Relaxed point defects in Al2SnO5 (Cmcm)

Each is one defect in a periodic cell, named by the atoms that it adds and removes. Nearby atoms may have rearranged, and its site needn't be the most stable one. Unless it was free, the lattice is the bulk crystal's, which may come from another functional.

Pt in place of one Al atom (Al19O50PtSn10, charge -1), loosely relaxed in r2SCAN:
80
Lattice="0 -9.5708 0 0 0 10.0575 -9.0923 -4.7854 0" pbc="T T T"
Al -3.684 -8.289 0.475
Al -1.828 -3.53 0.505
Al -5.372 -3.445 0.515
O -7.078 -12.299 0.646
Al -7.258 -8.195 0.555
O -0.038 -2.983 0.558
O -5.399 -7.706 0.709
O -2.048 -7.612 0.663
O -3.602 -2.95 0.69
Pt -8.663 -13.473 0.905
O -3.741 -9.983 1.092
O -7.316 -9.899 1.144
O -5.374 -5.152 1.118
O -1.745 -5.195 1.115
O -0.833 -0.632 1.111
O -7.303 -7.341 2.368
Sn -3.579 -11.342 2.525
Sn -1.782 -6.659 2.471
Sn -5.453 -6.538 2.539
Sn -0.042 -1.764 2.538
O -5.412 -12.19 2.598
Sn -7.214 -11.279 2.556
O -1.812 -2.76 2.583
O -8.987 -12.305 2.65
O -3.654 -7.4 2.735
O -3.581 -9.982 3.932
O -1.747 -5.275 3.895
O -5.503 -5.18 3.948
O -7.279 -9.956 3.983
O -9.053 -5.185 3.97
O -7.236 -12.528 4.43
O -9.069 -7.763 4.352
O -1.776 -7.797 4.406
O -5.533 -7.746 4.39
Al -1.795 -3.548 4.439
O -3.601 -2.987 4.399
Al -3.637 -8.238 4.484
Al -5.431 -3.452 4.511
Al -9.046 -13.033 4.581
Al -7.299 -8.269 4.599
Al -1.778 -6.157 5.54
Al -7.271 -10.899 5.61
Al -3.614 -10.881 5.57
O -3.639 -6.596 5.649
Al -5.476 -6.085 5.574
Al -0.003 -1.285 5.585
O -9.068 -11.409 5.707
O -5.439 -11.359 5.656
O -7.318 -6.598 5.72
O -1.773 -1.812 5.698
O -3.678 -9.147 6.113
O -5.428 -4.368 6.138
O -1.78 -4.416 6.083
O -9.068 -13.948 6.229
O -7.314 -9.17 6.195
O -5.486 -6.886 7.45
O -3.635 -2.143 7.405
O -7.242 -11.707 7.5
Sn -3.658 -7.753 7.503
O -1.811 -7.001 7.49
Sn -1.845 -3.056 7.494
Sn -5.442 -2.981 7.524
Sn -7.268 -7.774 7.581
O -0.009 -2.186 7.624
Sn -9.06 -12.589 7.683
O -3.635 -9.141 8.918
O -1.93 -4.397 8.937
O -8.786 -14.093 9.031
O -7.118 -9.117 8.994
O -5.473 -4.333 8.963
O -9.081 -11.197 9.206
O -3.695 -6.539 9.25
O -5.387 -11.35 9.325
O -1.907 -1.849 9.253
Al -7.279 -10.809 9.541
Al -3.636 -10.838 9.507
O -7.241 -6.615 9.458
Al -1.815 -6.115 9.546
Al -5.448 -6.037 9.544
Al -0.113 -1.423 9.507

Pt in place of one Al atom (Al19O50PtSn10, charge -3), loosely relaxed in r2SCAN:
80
Lattice="0 -9.5708 0 0 0 10.0575 -9.0923 -4.7854 0" pbc="T T T"
Al -7.316 -8.277 0.475
Al -3.775 -8.279 0.521
Al -5.424 -3.497 0.487
Al -1.807 -3.48 0.511
O -0.003 -2.972 0.495
O -7.062 -12.378 0.692
O -5.52 -7.736 0.707
O -2.072 -7.677 0.688
O -3.656 -2.947 0.665
O -3.848 -9.995 1.089
O -7.363 -9.937 1.112
Pt -0.662 -9.118 1.061
O -8.09 -5.449 1.101
O -5.315 -5.2 1.091
O -1.786 -5.207 1.09
Sn -7.263 -11.385 2.476
Sn -3.589 -11.348 2.515
Sn -1.85 -6.596 2.52
Sn -5.573 -6.548 2.527
O -1.802 -2.746 2.473
Sn -0.065 -1.616 2.519
O -7.357 -7.503 2.617
O -3.726 -7.403 2.622
O -5.405 -12.207 2.692
O 0 -7.206 2.893
O -7.202 -10.017 3.906
O -3.602 -9.975 3.921
O -5.488 -5.185 3.936
O -1.893 -5.204 3.925
O -8.941 -5.17 4.034
Al -7.325 -8.293 4.43
O -1.872 -7.768 4.415
O -5.504 -7.748 4.409
O -3.574 -2.959 4.4
O -0.034 -2.969 4.414
O -7.242 -12.553 4.472
Al -3.674 -8.238 4.479
Al -0.004 -8.199 4.535
Al -1.795 -3.504 4.504
Al -5.433 -3.446 4.493
Al -7.277 -10.922 5.539
Al -1.827 -6.108 5.549
Al -3.608 -10.876 5.557
Al -9.08 -6.053 5.62
Al -5.47 -6.096 5.568
O -5.413 -11.366 5.661
O -7.287 -6.568 5.729
O -3.646 -6.585 5.664
O -0.028 -6.571 5.694
O -1.799 -1.775 5.71
O -7.309 -9.181 6.077
O -3.684 -9.155 6.116
O -0.101 -9.102 6.149
O -5.376 -4.367 6.124
O -1.815 -4.382 6.138
O -7.261 -11.722 7.417
O -5.44 -6.937 7.416
Sn -7.247 -7.837 7.49
Sn -3.64 -7.784 7.514
O -9.079 -6.999 7.521
O -1.846 -6.931 7.538
Sn -5.452 -2.975 7.506
Sn -1.817 -3.002 7.545
O -3.623 -2.125 7.468
Sn -9.083 -12.574 7.626
O -8.898 -14.096 8.773
O -7.171 -9.202 8.923
O -3.672 -9.146 8.946
O -5.458 -4.365 8.924
O -1.955 -4.382 8.948
O -0.008 -6.448 9.222
O -5.42 -11.359 9.26
O -7.17 -6.696 9.251
O -3.704 -6.597 9.332
O -1.859 -1.834 9.355
Al -3.65 -10.865 9.502
Al -8.95 -6.094 9.522
Al -5.454 -6.062 9.512
Al -1.807 -6.104 9.512
Al -7.306 -10.901 9.578

Pt in place of one Al atom (Al19O50PtSn10, charge -2, atomic moments summing to 0.9 μB), loosely relaxed in r2SCAN:
80
Lattice="0 -9.5708 0 0 0 10.0575 -9.0923 -4.7854 0" pbc="T T T"
Al -7.284 -8.3 0.485
Al -3.745 -8.261 0.511
O -9.072 -7.765 0.526
Al -5.424 -3.504 0.483
Al -1.825 -3.453 0.524
O -7.063 -12.396 0.682
O -5.504 -7.737 0.692
O -2.044 -7.616 0.686
O -3.678 -2.941 0.679
Pt -0.546 -8.951 0.98
O -7.345 -9.958 1.114
O -3.778 -9.973 1.095
O -8.112 -5.453 1.073
O -5.315 -5.205 1.087
O -1.782 -5.165 1.112
O -1.791 -2.648 2.417
Sn -7.286 -11.411 2.478
Sn -3.619 -11.341 2.521
Sn -5.541 -6.553 2.525
Sn -1.862 -6.541 2.538
Sn -0.005 -1.678 2.484
O -7.318 -7.519 2.601
O -3.704 -7.402 2.619
O -5.421 -12.204 2.707
O -0.037 -7.3 2.828
O -7.254 -10.035 3.903
O -3.589 -9.97 3.926
O -5.498 -5.191 3.933
O -1.862 -5.178 3.95
O -9.069 -5.163 3.972
O -7.262 -12.568 4.449
Al -7.31 -8.307 4.429
O -5.495 -7.76 4.406
O -1.868 -7.757 4.43
O -3.565 -2.957 4.39
O -0.026 -2.96 4.372
Al -3.666 -8.237 4.491
Al -5.439 -3.452 4.49
Al -1.789 -3.485 4.543
Al -0.018 -8.203 4.551
Al -7.289 -10.935 5.539
Al -3.606 -10.872 5.558
Al -9.083 -6.063 5.575
Al -5.47 -6.098 5.567
Al -1.823 -6.108 5.573
O -5.42 -11.371 5.663
O -7.302 -6.582 5.703
O -3.646 -6.576 5.663
O -0.025 -6.594 5.696
O -1.786 -1.794 5.714
O -7.313 -9.194 6.075
O -3.67 -9.157 6.122
O -5.382 -4.367 6.119
O -0.023 -9.137 6.173
O -1.793 -4.381 6.158
O -7.27 -11.763 7.443
O -5.444 -6.939 7.406
Sn -7.24 -7.848 7.484
Sn -3.638 -7.778 7.513
O -1.841 -6.927 7.519
Sn -5.439 -2.972 7.503
O -3.607 -2.114 7.48
Sn -0.007 -7.803 7.646
O -9.076 -6.995 7.573
Sn -1.816 -3.005 7.561
O -0.154 -9.332 8.879
O -7.176 -9.201 8.927
O -3.643 -9.14 8.948
O -5.475 -4.365 8.919
O -1.952 -4.373 8.965
O -7.172 -6.673 9.23
O -0.006 -6.459 9.228
O -5.416 -11.346 9.256
O -3.698 -6.59 9.326
O -1.85 -1.849 9.415
Al -3.646 -10.855 9.513
Al -8.963 -6.182 9.484
Al -5.449 -6.064 9.506
Al -1.804 -6.083 9.531
Al -7.293 -10.908 9.569

Pt in place of one Al atom (Al19O50PtSn10, atomic moments summing to 0.9 μB), loosely relaxed in r2SCAN:
80
Lattice="0 -9.5708 0 0 0 10.0575 -9.0923 -4.7854 0" pbc="T T T"
Pt -9.089 -12.964 0.531
Al -7.271 -8.284 0.538
Al -3.721 -8.306 0.517
Al -5.36 -3.519 0.524
Al -1.812 -3.502 0.528
O -7.102 -12.507 0.645
O -1.984 -7.719 0.648
O -9.091 -7.806 0.66
O -5.469 -7.763 0.676
O -3.608 -2.978 0.678
O -7.232 -10.003 1.099
O -3.643 -10.004 1.106
O -5.434 -5.219 1.107
O -1.852 -5.217 1.096
O -0.002 -0.539 1.067
Sn -3.621 -11.356 2.537
Sn -7.229 -11.347 2.534
O -7.261 -7.471 2.516
Sn -9.086 -6.621 2.531
Sn -5.462 -6.569 2.538
Sn -1.853 -6.561 2.532
O -1.82 -2.686 2.538
O -5.422 -12.246 2.565
O -3.66 -7.459 2.578
O -9.088 -12.062 2.777
O -7.213 -9.972 3.932
O -3.636 -9.988 3.944
O -9.084 -5.191 3.883
O -5.45 -5.202 3.944
O -1.868 -5.187 3.93
O -7.241 -12.534 4.405
O -9.083 -7.771 4.36
O -5.458 -7.744 4.41
O -1.839 -7.748 4.409
O -3.629 -2.96 4.411
Al -9.087 -13.025 4.465
Al -7.263 -8.267 4.513
Al -3.641 -8.268 4.509
Al -5.442 -3.483 4.513
Al -1.818 -3.479 4.505
Al -7.257 -10.87 5.547
Al -9.085 -6.066 5.528
Al -1.824 -6.086 5.545
Al -3.624 -10.877 5.583
Al -5.461 -6.09 5.583
O -9.085 -11.365 5.709
O -5.453 -11.375 5.723
O -7.291 -6.597 5.683
O -3.632 -6.589 5.721
O -1.789 -1.811 5.678
O -9.086 -13.923 6.071
O -7.284 -9.164 6.135
O -3.63 -9.155 6.141
O -5.456 -4.37 6.143
O -1.797 -4.378 6.129
Sn -9.087 -12.57 7.494
Sn -7.271 -7.799 7.538
Sn -3.642 -7.778 7.541
O -5.472 -6.912 7.51
Sn -5.439 -2.993 7.544
Sn -1.811 -3.013 7.532
O -3.611 -2.127 7.503
O -7.271 -11.705 7.611
O -9.087 -6.957 7.563
O -1.811 -6.919 7.606
O -9.087 -14.09 8.727
O -3.664 -9.161 8.947
O -1.844 -4.375 8.95
O -7.239 -9.158 8.956
O -5.413 -4.374 8.951
O -5.387 -11.379 9.365
O -9.088 -11.301 9.408
O -7.263 -6.625 9.403
O -3.692 -6.594 9.361
O -1.82 -1.84 9.397
Al -7.195 -10.869 9.509
Al -3.606 -10.871 9.523
Al -9.088 -6.147 9.48
Al -5.474 -6.086 9.522
Al -1.887 -6.084 9.506

Pt in place of one Al atom (Al19O50PtSn10, charge +2, atomic moments summing to 0.9 μB), loosely relaxed in r2SCAN:
80
Lattice="0 -9.5708 0 0 0 10.0575 -9.0923 -4.7854 0" pbc="T T T"
Al -3.741 -8.301 0.534
Al -5.34 -3.514 0.539
Al -1.809 -3.5 0.55
Pt -9.089 -13.03 0.552
O -7.195 -12.55 0.592
Al -7.272 -8.282 0.557
O -1.889 -7.771 0.599
O -9.09 -7.769 0.68
O -5.489 -7.765 0.68
O -3.588 -2.98 0.682
O -7.239 -10.019 1.089
O -3.606 -9.997 1.113
O -9.086 -5.306 1.093
O -5.47 -5.211 1.113
O -1.844 -5.236 1.086
O -9.086 -12.157 2.415
O -5.448 -12.246 2.49
Sn -3.627 -11.358 2.536
O -7.265 -7.472 2.527
O -3.635 -7.461 2.499
Sn -5.457 -6.572 2.536
O -1.817 -2.688 2.544
Sn -7.222 -11.312 2.555
Sn -9.087 -6.653 2.588
Sn -1.858 -6.528 2.554
O -7.276 -9.957 3.948
O -3.645 -9.987 3.94
O -9.086 -5.203 3.919
O -5.441 -5.201 3.941
O -1.804 -5.173 3.947
O -7.302 -12.526 4.342
O -1.779 -7.74 4.344
O -9.084 -7.763 4.403
O -5.438 -7.744 4.389
O -3.648 -2.959 4.391
Al -9.087 -13.083 4.534
Al -7.25 -8.251 4.534
Al -3.626 -8.276 4.507
Al -5.458 -3.49 4.51
Al -1.831 -3.463 4.528
Al -3.642 -10.873 5.577
Al -7.261 -10.843 5.564
Al -9.086 -6.094 5.571
Al -5.442 -6.087 5.577
Al -1.821 -6.058 5.563
O -9.086 -11.377 5.721
O -5.48 -11.392 5.702
O -7.275 -6.6 5.699
O -3.604 -6.606 5.7
O -1.806 -1.814 5.695
O -3.596 -9.154 6.137
O -5.489 -4.369 6.139
O -1.822 -4.365 6.148
O -9.086 -13.948 6.157
O -7.259 -9.151 6.153
Sn -9.088 -12.523 7.5
Sn -7.255 -7.774 7.546
Sn -3.642 -7.793 7.548
O -5.446 -6.894 7.539
Sn -5.44 -3.007 7.55
Sn -1.824 -2.988 7.541
O -3.634 -2.109 7.535
O -7.267 -11.684 7.637
O -9.086 -6.908 7.592
O -1.816 -6.898 7.632
O -9.091 -13.977 8.906
O -3.679 -9.161 8.961
O -7.281 -9.136 8.966
O -5.398 -4.373 8.964
O -1.803 -4.351 8.96
O -9.089 -11.352 9.45
O -5.407 -11.4 9.428
O -7.272 -6.591 9.407
O -3.671 -6.617 9.425
O -1.809 -1.806 9.404
Al -3.609 -10.873 9.533
Al -7.184 -10.843 9.487
Al -9.087 -6.205 9.476
Al -5.469 -6.086 9.531
Al -1.898 -6.057 9.482

Cr in place of one Al atom (Al19CrO50Sn10, charge +3), loosely relaxed in r2SCAN:
80
Lattice="0 -9.5708 0 0 0 10.0575 -9.0923 -4.7854 0" pbc="T T T"
Al -7.288 -8.276 0.549
Al -3.737 -8.285 0.549
Cr -0.002 -8.312 0.532
Al -5.355 -3.499 0.548
Al -1.804 -3.491 0.548
O -1.684 -7.887 0.645
O -5.509 -7.767 0.647
O -3.583 -2.98 0.643
O -7.41 -12.666 0.652
O 0 -2.905 0.688
O -7.332 -10.036 1.06
O -3.598 -9.993 1.105
O -1.761 -5.253 1.058
O -5.488 -5.208 1.103
O -0.001 -0.339 1.084
O -5.497 -12.219 2.353
O -3.595 -7.435 2.354
O -0.001 -7.42 2.4
Sn -3.657 -11.354 2.518
O -7.264 -7.458 2.52
Sn -5.437 -6.57 2.517
O -1.832 -2.674 2.52
Sn -7.269 -11.303 2.552
Sn -1.823 -6.517 2.554
Sn -0.003 -1.871 2.571
O -3.668 -9.979 3.927
O -7.279 -9.949 3.943
O -5.424 -5.194 3.925
O -1.814 -5.162 3.944
O 0 -0.413 3.881
O -7.289 -12.524 4.331
O -5.407 -7.739 4.341
O -1.806 -7.737 4.333
O -3.686 -2.954 4.342
O 0 -2.958 4.404
Al -3.618 -8.288 4.535
Al -0.001 -8.284 4.498
Al -7.237 -8.241 4.521
Al -5.475 -3.502 4.534
Al -1.856 -3.455 4.521
Al -3.668 -10.864 5.553
Al -7.264 -10.836 5.564
Al -5.425 -6.078 5.552
Al -1.829 -6.05 5.565
Al -0.001 -1.327 5.556
O -5.479 -11.401 5.712
O -7.247 -6.602 5.68
O -3.614 -6.615 5.714
O 0 -6.598 5.696
O -1.846 -1.817 5.682
O -3.607 -9.164 6.149
O -0.002 -9.174 6.12
O -7.23 -9.139 6.144
O -5.488 -4.378 6.146
O -1.861 -4.353 6.144
Sn -7.25 -7.753 7.531
Sn -0.002 -7.763 7.473
O -9.09 -6.885 7.538
Sn -1.839 -2.967 7.532
O -7.284 -11.682 7.61
Sn -3.636 -7.802 7.56
O -5.43 -6.89 7.612
O -1.809 -6.897 7.611
Sn -5.457 -3.016 7.558
O -3.661 -2.106 7.612
O -9.091 -13.944 8.958
O -3.664 -9.16 8.977
O -7.344 -9.113 8.951
O -5.426 -4.372 8.976
O -1.747 -4.328 8.951
Al -7.258 -10.815 9.441
O 0.001 -6.678 9.426
O -7.295 -6.563 9.391
Al -1.835 -6.031 9.438
O -1.795 -1.778 9.39
Al 0.001 -1.398 9.413
O -5.504 -11.428 9.483
Al -3.628 -10.885 9.526
O -3.59 -6.645 9.481
Al -5.462 -6.096 9.524

Cr in place of one Al atom (Al19CrO50Sn10, charge +1, atomic moments summing to 1.8 μB), loosely relaxed in r2SCAN:
80
Lattice="0 -9.5708 0 0 0 10.0575 -9.0923 -4.7854 0" pbc="T T T"
Al -7.274 -8.282 0.54
Al -3.675 -8.274 0.541
Cr -0.001 -8.309 0.53
Al -5.417 -3.488 0.541
Al -1.817 -3.498 0.54
O -7.308 -12.546 0.63
O -1.785 -7.763 0.629
O -5.476 -7.767 0.662
O -3.615 -2.981 0.662
O 0 -2.967 0.669
O -7.301 -10.01 1.094
O -3.608 -9.991 1.106
O -5.483 -5.206 1.106
O -1.791 -5.226 1.094
O -0.002 -0.445 1.087
O -5.47 -12.235 2.444
O -3.623 -7.449 2.445
Sn -3.643 -11.362 2.517
Sn -7.275 -11.346 2.532
O -7.272 -7.461 2.52
O 0 -7.464 2.524
Sn -5.452 -6.577 2.517
Sn -1.817 -6.561 2.533
O -1.823 -2.677 2.521
Sn -0.001 -1.837 2.544
O -7.271 -9.984 3.936
O -3.643 -9.992 3.93
O -5.449 -5.206 3.929
O -1.821 -5.199 3.937
O 0 -0.428 3.915
O -7.273 -12.542 4.366
O -5.439 -7.758 4.357
O -1.821 -7.756 4.367
O -3.654 -2.973 4.358
O 0 -2.98 4.385
Al -7.26 -8.269 4.508
Al -3.633 -8.284 4.518
Al -0.001 -8.282 4.49
Al -5.46 -3.498 4.517
Al -1.832 -3.484 4.508
Al -7.264 -10.872 5.565
Al -3.644 -10.876 5.562
Al -5.449 -6.091 5.562
Al -1.828 -6.087 5.566
Al 0 -1.313 5.56
O -5.456 -11.399 5.694
O -7.269 -6.612 5.689
O -3.637 -6.614 5.695
O 0 -6.603 5.694
O -1.823 -1.826 5.689
O -7.256 -9.159 6.137
O -3.631 -9.165 6.142
O -0.001 -9.164 6.133
O -5.462 -4.38 6.141
O -1.837 -4.373 6.137
Sn -7.264 -7.787 7.543
Sn 0 -7.767 7.515
Sn -1.826 -3 7.542
O -7.268 -11.695 7.561
Sn -3.641 -7.795 7.552
O -5.45 -6.905 7.564
O -1.825 -6.91 7.561
Sn -5.452 -3.01 7.552
O -3.642 -2.121 7.563
O 0.001 -2.126 7.565
O 0 -9.177 8.944
O -7.284 -9.153 8.958
O -3.647 -9.159 8.967
O -5.445 -4.373 8.967
O -1.808 -4.367 8.957
O -5.458 -11.403 9.433
O -7.279 -6.601 9.4
O -3.634 -6.617 9.432
O 0 -6.615 9.371
O -1.812 -1.816 9.399
Al -7.266 -10.868 9.503
Al -3.63 -10.878 9.53
Al -5.462 -6.092 9.529
Al -1.827 -6.083 9.502
Al 0 -1.37 9.483

Cr in place of one Al atom (Al19CrO50Sn10, charge -1, atomic moments summing to 2 μB), loosely relaxed in r2SCAN:
80
Lattice="0 -9.5708 0 0 0 10.0575 -9.0923 -4.7854 0" pbc="T T T"
Al -7.278 -8.266 0.533
Al -3.681 -8.269 0.522
Al -5.411 -3.484 0.524
Al -1.813 -3.48 0.533
O -7.181 -12.515 0.64
Cr 0 -8.208 0.566
O -5.468 -7.746 0.643
O -1.912 -7.729 0.637
O -3.624 -2.961 0.647
O 0.001 -2.986 0.645
O -7.248 -9.982 1.101
O -3.649 -9.981 1.1
O -9.089 -5.251 1.11
O -5.438 -5.196 1.1
O -1.839 -5.195 1.1
O -5.434 -12.25 2.549
Sn -7.246 -11.347 2.522
Sn -3.627 -11.346 2.523
O -7.268 -7.478 2.526
O -3.66 -7.467 2.55
O -0.001 -7.422 2.527
Sn -9.091 -6.59 2.544
Sn -5.464 -6.56 2.524
Sn -1.848 -6.562 2.521
O -1.822 -2.691 2.526
O -7.265 -9.976 3.933
O -3.636 -9.976 3.936
O -5.457 -5.19 3.936
O -1.826 -5.191 3.933
O -0.002 -0.404 3.936
O -7.277 -12.537 4.386
O -1.815 -7.751 4.388
O -5.459 -7.748 4.409
O -3.632 -2.963 4.405
O 0.001 -2.976 4.39
Al -7.271 -8.26 4.505
Al -3.64 -8.256 4.5
Al 0 -8.26 4.514
Al -5.451 -3.47 4.5
Al -1.82 -3.475 4.504
Al -7.274 -10.862 5.561
Al -3.633 -10.866 5.568
Al -5.459 -6.08 5.568
Al -1.818 -6.077 5.562
Al 0 -1.293 5.567
O -5.459 -11.37 5.678
O -7.28 -6.585 5.675
O -3.633 -6.583 5.68
O 0.001 -6.585 5.678
O -1.812 -1.8 5.674
O -9.091 -13.933 6.141
O -7.28 -9.149 6.133
O -3.63 -9.144 6.132
O -5.459 -4.358 6.132
O -1.812 -4.363 6.134
Sn -7.278 -7.774 7.54
Sn -3.643 -7.766 7.54
Sn 0 -7.766 7.543
O -5.466 -6.879 7.527
Sn -5.45 -2.98 7.541
Sn -1.813 -2.989 7.541
O -3.626 -2.093 7.528
O 0 -2.092 7.542
O -7.273 -11.658 7.557
O -1.82 -6.874 7.556
O -0.002 -9.157 8.943
O -7.27 -9.144 8.958
O -3.655 -9.144 8.951
O -5.441 -4.359 8.952
O -1.825 -4.359 8.958
O -5.427 -11.363 9.387
O -9.091 -11.342 9.416
O -7.276 -6.588 9.41
O -3.664 -6.576 9.384
O -1.816 -1.803 9.411
Al -7.246 -10.863 9.524
Al -3.627 -10.859 9.523
Al -5.464 -6.074 9.522
Al -1.845 -6.079 9.524
Al 0 -1.301 9.534

Cr in place of one Al atom (Al19CrO50Sn10, atomic moments summing to 2.7 μB), loosely relaxed in r2SCAN:
80
Lattice="0 -9.5708 0 0 0 10.0575 -9.0923 -4.7854 0" pbc="T T T"
Al -7.278 -8.284 0.531
Al -3.682 -8.286 0.527
Al -5.41 -3.501 0.528
Al -1.814 -3.498 0.53
Cr 0 -8.226 0.561
O -7.183 -12.53 0.651
O -5.47 -7.761 0.66
O -1.911 -7.743 0.651
O -3.621 -2.975 0.661
O 0 -3 0.663
O -7.259 -9.999 1.101
O -3.65 -10 1.102
O -5.442 -5.215 1.103
O -1.833 -5.213 1.101
O -0.002 -0.482 1.105
O -5.435 -12.247 2.535
Sn -7.249 -11.365 2.516
Sn -3.628 -11.361 2.523
O -7.272 -7.468 2.526
O -3.657 -7.462 2.537
O 0.001 -7.425 2.536
Sn -5.464 -6.576 2.523
Sn -1.842 -6.58 2.516
O -1.821 -2.684 2.527
Sn -0.001 -1.819 2.532
O -7.264 -9.995 3.927
O -3.634 -9.994 3.934
O -5.458 -5.209 3.934
O -1.828 -5.209 3.928
O 0 -0.424 3.925
O -7.272 -12.548 4.371
O -5.459 -7.761 4.387
O -1.821 -7.762 4.371
O -3.634 -2.976 4.388
O 0 -2.986 4.37
Al -7.272 -8.278 4.5
Al -3.641 -8.275 4.503
Al 0 -8.274 4.492
Al -5.451 -3.49 4.503
Al -1.821 -3.493 4.5
Al -7.272 -10.881 5.558
Al -3.632 -10.882 5.569
Al -5.461 -6.097 5.568
Al -1.82 -6.095 5.559
Al 0 -1.304 5.561
O -5.457 -11.391 5.692
O -7.283 -6.608 5.685
O -3.635 -6.605 5.692
O 0 -6.608 5.689
O -1.81 -1.822 5.686
O -7.284 -9.165 6.131
O -3.632 -9.16 6.135
O 0 -9.158 6.131
O -5.461 -4.376 6.134
O -1.81 -4.38 6.131
Sn -7.278 -7.796 7.54
Sn -3.644 -7.785 7.542
Sn -0.001 -7.783 7.54
O -5.467 -6.915 7.526
Sn -5.45 -3 7.542
Sn -1.814 -3.01 7.54
O -3.626 -2.13 7.526
O -7.274 -11.699 7.552
O -1.819 -6.914 7.553
O 0 -2.131 7.55
O 0 -9.175 8.936
O -7.268 -9.163 8.954
O -3.652 -9.16 8.95
O -5.44 -4.375 8.951
O -1.824 -4.378 8.953
O -5.429 -11.384 9.373
O -7.276 -6.611 9.398
O -3.664 -6.598 9.373
O 0 -6.579 9.395
O -1.817 -1.826 9.397
Al -7.248 -10.882 9.523
Al -3.627 -10.875 9.521
Al -5.466 -6.09 9.521
Al -1.844 -6.096 9.523
Al -0.001 -1.321 9.525

Cr in place of one Al atom (Al19CrO50Sn10, charge +2, atomic moments summing to 0.9 μB), loosely relaxed in r2SCAN:
80
Lattice="0 -9.5708 0 0 0 10.0575 -9.0923 -4.7854 0" pbc="T T T"
Al -7.284 -8.283 0.546
Al -3.707 -8.282 0.547
Cr -0.002 -8.336 0.483
Al -5.385 -3.496 0.547
Al -1.808 -3.498 0.546
O -7.4 -12.658 0.636
O -1.693 -7.881 0.632
O -5.496 -7.768 0.655
O -3.596 -2.981 0.653
O 0 -2.952 0.682
O -7.331 -10.035 1.066
O -3.611 -9.995 1.104
O -1.762 -5.253 1.065
O -9.09 -5.213 1.074
O -5.475 -5.21 1.102
O -5.5 -12.22 2.364
O -3.591 -7.435 2.365
Sn -3.657 -11.359 2.515
Sn -7.285 -11.318 2.546
O -7.269 -7.452 2.528
O -0.001 -7.441 2.518
Sn -5.437 -6.574 2.514
Sn -1.807 -6.532 2.549
O -1.825 -2.669 2.528
Sn -0.001 -1.833 2.557
O -7.263 -9.955 3.938
O -3.656 -9.979 3.923
O -5.435 -5.193 3.921
O -1.83 -5.169 3.941
O -0.001 -0.413 3.913
O -5.415 -7.742 4.336
O -3.677 -2.957 4.337
O -7.268 -12.52 4.36
O -1.826 -7.734 4.363
O 0 -2.957 4.401
Al -3.625 -8.284 4.535
Al -0.001 -8.267 4.479
Al -7.25 -8.243 4.508
Al -5.468 -3.497 4.534
Al -1.842 -3.457 4.511
Al -5.434 -6.076 5.55
Al -3.659 -10.862 5.551
Al -7.252 -10.841 5.565
Al -1.84 -6.057 5.567
Al 0 -1.303 5.564
O -5.458 -11.396 5.705
O -7.249 -6.595 5.685
O -3.636 -6.61 5.706
O 0 -6.577 5.691
O -1.844 -1.809 5.686
O -3.627 -9.162 6.148
O -7.231 -9.135 6.138
O 0 -9.146 6.13
O -5.468 -4.376 6.147
O -1.861 -4.35 6.14
Sn -7.257 -7.753 7.535
Sn -0.001 -7.728 7.482
Sn -1.834 -2.967 7.536
O 0.001 -2.098 7.541
O -7.265 -11.675 7.575
Sn -3.641 -7.8 7.56
O -5.435 -6.89 7.609
O -1.83 -6.89 7.574
Sn -5.453 -3.014 7.559
O -3.657 -2.106 7.608
O 0 -9.161 8.948
O -7.306 -9.119 8.949
O -1.789 -4.333 8.949
O -3.658 -9.163 8.974
O -5.432 -4.376 8.973
Al -7.276 -10.823 9.449
O -7.291 -6.577 9.395
O -0.001 -6.619 9.358
Al -1.817 -6.037 9.446
O -1.801 -1.791 9.395
O -5.504 -11.428 9.473
Al -3.632 -10.887 9.53
O -3.588 -6.645 9.473
Al -5.459 -6.1 9.528
Al 0.001 -1.392 9.478
